Relaxed structures: RaAs2O6

In RaAs2O6, every As atom was replaced by P or Bi. Each began in the structure of RaAs2O6, and the atoms and the lattice relaxed within its symmetry.

RaAs2O6 (P-31m), relaxed in SCAN (VASP):
{"group": "P-31m", "cell": {"a": 4.919, "c": 6.024}, "sites": [["As", "2d", "1/3", "2/3", 0.5], ["O", "6k", 0, 0.3893, 0.3259], ["Ra", "1a", 0, 0, 0]]}

RaAs2O6 (P-31m), relaxed in MS-PBEl (VASP):
{"group": "P-31m", "cell": {"a": 4.978, "c": 6.07}, "sites": [["As", "2d", "1/3", "2/3", 0.5], ["O", "6k", 0, 0.3899, 0.3249], ["Ra", "1a", 0, 0, 0]]}

RaP2O6 (P-31m), relaxed in HSE06 (VASP):
{"group": "P-31m", "cell": {"a": 4.561, "c": 6.027}, "sites": [["O", "6k", 0, 0.3884, 0.3416], ["P", "2d", "1/3", "2/3", 0.5], ["Ra", "1a", 0, 0, 0]]}

RaP2O6 (P-31m), relaxed in PBEsol (VASP):
{"group": "P-31m", "cell": {"a": 4.587, "c": 5.996}, "sites": [["O", "6k", 0, 0.388, 0.3386], ["P", "2d", "1/3", "2/3", 0.5], ["Ra", "1a", 0, 0, 0]]}

RaP2O6 (P-31m), relaxed in SCAN (VASP):
{"group": "P-31m", "cell": {"a": 4.569, "c": 6.027}, "sites": [["O", "6k", 0, 0.3882, 0.3408], ["P", "2d", "1/3", "2/3", 0.5], ["Ra", "1a", 0, 0, 0]]}

RaP2O6 (P-31m), relaxed in MS-PBEl (VASP):
{"group": "P-31m", "cell": {"a": 4.611, "c": 6.063}, "sites": [["O", "6k", 0, 0.3888, 0.3403], ["P", "2d", "1/3", "2/3", 0.5], ["Ra", "1a", 0, 0, 0]]}

RaBi2O6 (P-31m), relaxed in SCAN (VASP):
{"group": "P-31m", "cell": {"a": 5.63, "c": 5.938}, "sites": [["Bi", "2d", "1/3", "2/3", 0.5], ["O", "6k", 0, 0.3843, 0.2983], ["Ra", "1a", 0, 0, 0]]}

RaBi2O6 (P-31m), relaxed in MS-PBEl (VASP):
{"group": "P-31m", "cell": {"a": 5.685, "c": 6.01}, "sites": [["Bi", "2d", "1/3", "2/3", 0.5], ["O", "6k", 0, 0.3841, 0.2987], ["Ra", "1a", 0, 0, 0]]}

RaP2O6 (P-31m), held on the lattice of RaAs2O6, relaxed in HSE06 (VASP):
{"group": "P-31m", "cell": {"a": 4.903, "c": 6.033}, "sites": [["O", "6k", 0, 0.4017, 0.3392], ["P", "2d", "1/3", "2/3", 0.5], ["Ra", "1a", 0, 0, 0]]}

RaP2O6 (P-31m), held on the lattice of RaAs2O6, relaxed in PBEsol (VASP):
{"group": "P-31m", "cell": {"a": 4.943, "c": 5.987}, "sites": [["O", "6k", 0, 0.4017, 0.3353], ["P", "2d", "1/3", "2/3", 0.5], ["Ra", "1a", 0, 0, 0]]}

RaP2O6 (P-31m), held on the lattice of RaAs2O6, relaxed in SCAN (VASP):
{"group": "P-31m", "cell": {"a": 4.918, "c": 6.026}, "sites": [["O", "6k", 0, 0.4018, 0.3375], ["P", "2d", "1/3", "2/3", 0.5], ["Ra", "1a", 0, 0, 0]]}

RaP2O6 (P-31m), held on the lattice of RaAs2O6, relaxed in MS-PBEl (VASP):
{"group": "P-31m", "cell": {"a": 4.976, "c": 6.071}, "sites": [["O", "6k", 0, 0.4022, 0.3372], ["P", "2d", "1/3", "2/3", 0.5], ["Ra", "1a", 0, 0, 0]]}
